Relaxed structures: amorphous Co39Fe34B22P5

A learned potential made each cell by melting and quenching, and DFT then relaxed it at 0 K.

A cell of the glass, with its volume free (22 B, 39 Co, 34 Fe and 5 P atoms), relaxed in r2SCAN:
100
Lattice="10.0024 0 0 0 10.0024 0 0 0 10.0024" pbc="T T T"
Co 9.077 0.79 0.24
Fe 9.53 3.299 0.311
B 5.877 5.726 0.3
Fe 1.589 1.801 0.409
Fe 2.098 4.817 0.556
Fe 5.291 7.977 0.74
B 9.545 8.936 0.819
Fe 1.038 7.365 0.893
Fe 4.488 4.483 1.041
Co 7.393 6.641 1.028
Co 7 4.059 1.152
Co 7.489 9.12 1.242
P 5.656 0.28 1.253
Co 9.378 5.423 1.322
B 5.416 2.542 1.36
Co 3.503 0.403 1.495
Co 3.286 6.652 1.728
Fe 1.128 9.694 1.803
B 2.853 8.581 1.891
Fe 7.381 1.693 2.128
Fe 3.34 2.803 2.128
Co 9.868 1.705 2.3
B 8.981 9.938 2.284
Co 1.111 3.595 2.371
B 1.847 1.512 2.541
Fe 5.372 6.062 2.605
Co 9.216 7.802 2.564
P 6.929 7.702 2.839
Co 0.92 5.968 2.871
Co 4.529 8.648 3.025
Fe 5.609 3.655 3.107
Co 7.68 5.584 3.241
Fe 4.997 1.28 3.354
Fe 8.71 3.509 3.378
Fe 3.064 5.035 3.422
Co 2.007 7.924 3.521
Co 7.472 9.591 3.747
B 8.733 1.246 3.846
Co 2.667 0.355 4.05
B 3.899 6.916 4.105
Fe 0.118 9.432 4.135
Fe 0.795 1.919 4.518
Fe 3.204 2.928 4.523
Co 0.814 4.399 4.541
Co 6.956 1.831 4.702
B 6.919 3.852 4.678
Co 5.848 7.419 4.742
Fe 9.8 6.865 4.822
B 5.238 2.952 5.027
P 5.634 9.657 4.956
Fe 4.982 5.104 5.053
Co 3.595 8.616 5.328
Co 7.736 5.462 5.531
Co 2.389 6.473 5.513
B 1.465 8.331 5.49
B 2.518 4.569 5.698
Co 8.89 0.648 5.782
Co 8.922 3.118 5.821
B 2.547 1.494 5.853
Fe 4.572 1.236 6.048
Fe 7.672 8.547 5.976
B 9.786 8.592 6.073
Fe 1.168 0.132 6.52
B 6.502 6.809 6.522
Fe 1.362 3.054 6.572
Co 6.44 3.422 6.588
Co 0.299 5.256 6.582
Fe 3.883 3.554 6.842
Fe 4.343 6.508 6.978
Co 5.465 8.701 6.971
Fe 6.802 0.857 7.108
B 8.428 4.631 7.23
Fe 8.572 6.858 7.336
B 6.778 5.289 7.398
Co 0.959 7.536 7.451
Fe 2.977 8.884 7.572
Co 2.431 5.259 7.796
Co 9.074 9.343 7.822
Co 2.664 1.423 7.943
B 9.767 3.759 7.942
P 5.179 2.2 8.057
Fe 0.093 1.649 8.192
Fe 7.919 2.921 8.423
B 8.122 0.927 8.565
Fe 6.33 6.899 8.639
B 4.623 8.031 8.689
P 1.745 3.349 8.771
Co 5.691 4.258 8.855
Co 7.005 9.141 8.925
Fe 4.744 0.107 9.033
Fe 0.298 5.633 9.025
B 2.065 6.824 9.136
Fe 7.966 5.167 9.246
Co 0.969 9.476 9.195
Co 4.016 6.196 9.428
B 2.802 0.342 9.6
Co 8.938 7.566 9.568
Co 6.526 1.711 9.798
Co 3.971 2.422 9.871
Co 3.039 8.387 9.94

A cell of the glass, with its volume free (22 B, 39 Co, 34 Fe and 5 P atoms), relaxed in r2SCAN:
100
Lattice="9.988 0 0 0 9.988 0 0 0 9.988" pbc="T T T"
Fe 5.722 1.444 0.084
B 2.636 3.7 0.114
Fe 8.936 6.248 0.097
Fe 3.019 1.622 0.192
Fe 9.069 8.726 0.305
B 9.176 4.183 0.442
Co 0.845 2.867 0.94
B 5.535 8.916 0.984
Co 2.643 5.437 1.193
Co 7.039 7.582 1.153
Co 3.658 7.717 1.217
P 6.042 3.507 1.341
Fe 5.211 5.837 1.307
Co 1.822 9.397 1.292
B 0.203 7.237 1.395
P 9.756 0.874 1.523
Fe 8.191 2.687 1.619
Fe 7.623 5.051 1.632
Co 4.287 0.231 1.725
Co 0.303 5.088 1.934
Co 7.062 9.963 1.868
Fe 3.773 3.543 2.085
B 1.77 3.775 2.512
Fe 2.449 1.552 2.64
Co 5.731 1.894 2.744
Co 8.791 6.821 2.749
Co 1.682 7.289 2.702
Co 9.525 9.033 2.695
B 3.189 8.827 2.888
Co 5.259 8.317 3.044
P 6.643 6.506 3.144
Fe 0.18 2.297 3.237
Fe 3.952 6.052 3.319
Fe 6.12 4.239 3.618
B 6.086 0.12 3.706
Co 8.598 4.266 3.717
Co 1.495 9.592 3.744
Fe 7.921 1.444 3.777
B 0.674 4.274 3.783
B 0.137 5.902 3.823
Fe 4.042 0.427 4.114
Fe 7.583 8.556 4.131
P 4.326 2.657 4.151
Co 2.389 3.54 4.477
Fe 2.135 5.94 4.758
Co 0.196 7.611 4.825
Co 3.325 8.077 4.853
Co 9.376 0.02 5.021
Co 5.552 6.738 5.032
Fe 8.131 6.145 5.185
Fe 1.644 1.465 5.27
Co 6.016 1.614 5.401
Co 5.55 9.117 5.444
Fe 9.556 2.72 5.47
Fe 4.713 4.373 5.639
Fe 0.238 4.984 5.703
B 8.054 1.445 5.869
Fe 7.406 3.641 5.889
B 8.695 8.138 6.002
B 1.749 7.412 6.098
Co 1.445 9.358 6.078
B 2.5 4.542 6.234
B 6.935 7.67 6.194
P 3.598 9.856 6.23
Fe 3.706 2.23 6.348
Co 3.827 6.245 6.664
B 9.787 6.856 6.711
Fe 7.443 9.633 6.711
Co 6.535 5.6 6.929
Co 1.18 3.197 7.067
Fe 9.758 0.984 7.221
Co 1.594 6.008 7.473
Co 5.188 0.527 7.625
Co 5.605 3.134 7.585
Co 8.923 5.013 7.672
Co 5.461 7.832 7.653
Co 2.827 8.238 7.682
Fe 7.377 1.684 7.815
Fe 2.407 0.972 7.885
Co 8.16 7.523 7.898
Co 3.179 3.953 8.01
B 4.984 5.009 8.04
Fe 0.381 8.692 8.008
B 8.558 9.63 8.45
B 9.983 6.648 8.466
B 4.218 2.075 8.554
Fe 9.43 2.91 8.783
B 1.551 2.648 9.018
Fe 3.697 6.329 9.126
Fe 7.245 3.82 9.221
Fe 6.53 6.103 9.243
Co 6.71 9.213 9.266
B 1.954 9.337 9.26
Fe 0.978 4.849 9.406
Fe 4.062 9.313 9.419
Co 0.65 0.797 9.529
Co 4.651 3.95 9.78
Co 1.492 7.332 9.831
B 5.311 7.628 9.823
Co 8.205 1.089 9.852

A cell of the glass, with its volume free (22 B, 39 Co, 34 Fe and 5 P atoms), relaxed in r2SCAN:
100
Lattice="9.9843 0 0 0 9.9843 0 0 0 9.9843" pbc="T T T"
Fe 6.235 4.271 0.07
Co 9.687 1.13 0.181
Fe 4.012 2.66 0.189
B 0.519 3.172 0.294
B 7.128 6.056 0.495
Fe 5.632 0.333 0.635
Fe 4.12 8.306 0.633
B 6.335 2.286 0.654
Fe 1.214 7.842 0.763
Co 1.742 0.133 0.877
Fe 0.973 5.201 0.974
B 5.348 6.153 1.008
Fe 8.451 3.519 1.056
Co 8.93 6.439 1.178
Co 6.736 7.972 1.225
Fe 9.119 9.073 1.295
B 3.699 0.481 1.479
Fe 3.032 6.398 1.645
Fe 2.214 2.768 1.68
Fe 7.602 1.129 1.97
B 6.491 3.287 2.115
B 0.302 3.573 2.146
Fe 4.404 4.498 2.224
Co 4.847 2.021 2.295
Co 0.091 1.568 2.406
Co 6.85 5.377 2.429
Co 2.755 8.606 2.734
Co 4.973 7.153 2.768
Fe 0.885 6.941 2.919
P 8.329 7.332 2.996
Fe 5.09 9.522 2.97
Co 2.096 4.722 3.052
Fe 2.49 0.999 3.245
Co 9.441 5.146 3.159
Co 7.593 9.292 3.443
Fe 8.218 3.23 3.499
Fe 0.281 9.318 3.481
B 3.423 2.948 3.612
B 8.844 1.127 3.919
Co 5.621 3.614 4.004
B 5.383 5.633 3.991
Fe 0.797 3.216 4.216
Fe 3.259 6.595 4.256
Fe 6.823 1.542 4.399
B 7.122 5.021 4.434
Co 4.485 1.346 4.55
Co 6.786 7.045 4.622
B 1.489 7.833 4.651
Co 9.301 7.301 4.935
Co 1.105 5.729 5.046
Co 2.776 9.443 5.037
Fe 0.699 1.017 5.111
Co 3.33 4.312 5.197
P 6.037 9.581 5.178
B 7.071 3.505 5.434
Co 8.861 4.825 5.481
Co 4.674 7.934 5.579
Fe 8.324 9.868 5.558
Co 8.8 2.392 5.797
Fe 2.717 2.047 5.873
Co 5.679 5.197 5.932
Co 0.58 8.926 6.077
Fe 5.133 2.791 6.311
Co 0.865 3.337 6.572
Fe 2.369 7.669 6.681
Co 4.631 0.386 6.806
P 1.997 5.296 6.929
Fe 7.658 6.245 6.948
B 5.669 6.987 6.941
Co 7.209 1.272 7.147
P 8.755 8.344 7.099
Co 6.602 8.683 7.235
Co 3.995 5.998 7.33
Co 0.07 6.526 7.315
Co 2.253 0.056 7.398
Co 7.268 3.785 7.434
B 9.225 4.456 7.365
Fe 9.859 0.835 7.51
B 3.515 1.772 7.839
Co 3.181 3.702 7.939
P 5.252 4.415 8.105
Co 4.264 8.308 8.107
B 5.672 0.067 8.474
Fe 5.591 2.1 8.622
Co 9.23 2.806 8.55
Co 0.871 4.603 8.656
Fe 0.37 8.826 8.784
Co 1.665 2.047 8.871
Co 5.888 6.649 9.008
Fe 2.25 6.676 8.971
Fe 8.444 5.181 9.138
B 2.468 8.74 9.097
B 7.45 2.69 9.243
Fe 8.188 7.685 9.168
Fe 7.742 0.243 9.285
Fe 3.667 0.391 9.303
B 0.12 6.504 9.438
B 6.124 8.631 9.356
B 2.255 3.802 9.823
Co 3.883 5.203 9.851

A cell of the glass, with its volume free (22 B, 39 Co, 34 Fe and 5 P atoms), relaxed in r2SCAN:
100
Lattice="9.9883 0 0 0 9.9883 0 0 0 9.9883" pbc="T T T"
B 5.315 9.851 0.104
P 8.508 8.647 0.191
Co 3.131 9.795 0.421
Co 5.353 3.65 0.589
Fe 7.189 1.931 0.752
Co 4.807 8.089 0.943
P 1.123 0.647 0.975
Fe 6.327 5.825 1.07
B 0.988 5.746 1.222
Fe 9.588 2.416 1.286
Co 6.795 9.496 1.333
Co 2.161 2.507 1.532
Co 2.96 4.915 1.451
Fe 2.551 7.36 1.519
Co 0.156 7.535 1.454
Fe 4.766 0.972 1.771
B 7.136 4.012 1.802
B 4.401 6.343 1.782
Co 7.682 7.405 1.823
Co 9.085 5.038 1.866
B 1.071 4.147 1.973
B 1.554 9.062 1.994
B 3.961 3.166 2.092
Fe 9.235 9.745 2.073
P 7.179 1.012 2.878
Fe 5.791 2.698 2.975
Co 3.383 9.228 3.027
Fe 4.908 4.867 3.082
Fe 1.091 0.731 3.348
Co 1.109 5.861 3.253
Fe 5.549 7.7 3.27
Co 8.071 3.243 3.423
Co 7.256 5.559 3.369
Fe 3.354 1.624 3.54
Fe 0.378 3.071 3.585
Co 9.09 7.213 3.615
Co 2.645 3.996 3.681
Fe 3.413 6.691 3.679
Co 7.457 8.995 3.724
B 9.302 5.09 3.908
Fe 1.374 8.222 4.009
B 9.59 9.267 4.043
Co 5.397 0.434 4.341
Co 8.72 1.036 4.407
B 6.352 4.078 4.476
B 7.347 7.13 4.734
B 2.449 0.069 4.95
B 3.865 5.093 4.968
Fe 4.569 3.036 5.102
Fe 5.647 5.983 5.253
Fe 6.972 2.281 5.448
Co 0.768 4.535 5.368
B 7.079 0.122 5.534
Fe 2.023 2.198 5.451
Fe 8.076 4.763 5.536
Co 3.721 8.59 5.517
B 3.863 0.988 5.609
Co 0.535 0.322 5.707
Co 2.312 6.278 5.677
Co 9.779 6.597 5.742
Fe 8.616 8.682 5.742
B 2.76 4.088 5.837
Co 6.071 8.368 5.772
Fe 9.539 2.719 5.933
Fe 1.32 8.351 6.501
Co 6.089 4.052 6.689
Co 5.537 0.731 6.841
Co 8.363 0.909 7.034
Co 3.977 5.102 7.139
Fe 7.606 6.747 7.052
B 0.882 1.704 7.193
B 7.963 3.299 7.173
B 7.105 9.209 7.238
Fe 2.723 0.252 7.315
Co 3.737 2.572 7.263
P 5.245 6.919 7.356
Fe 1.523 3.729 7.536
Co 9.243 4.862 7.652
Co 3.06 7.393 7.701
B 0.458 0.123 7.811
P 0.444 6.718 7.894
Fe 9.017 8.547 8.038
Fe 4.72 8.98 8.326
Fe 6.55 2.464 8.371
Co 9.378 2.57 8.502
B 4.895 3.825 8.538
Co 6.45 5.262 8.663
Co 6.958 0.196 8.967
Fe 1.737 1.749 9.101
Co 1.345 8.725 9.076
Fe 4.447 1.589 9.259
Co 6.663 7.702 9.268
Co 3.062 3.808 9.369
Co 1.813 6.233 9.474
Co 9.407 0.506 9.563
Fe 4.282 6.048 9.561
Fe 8.811 6.332 9.606
B 3.17 7.928 9.591
Fe 8.02 4.017 9.843
Fe 0.665 4.156 9.859
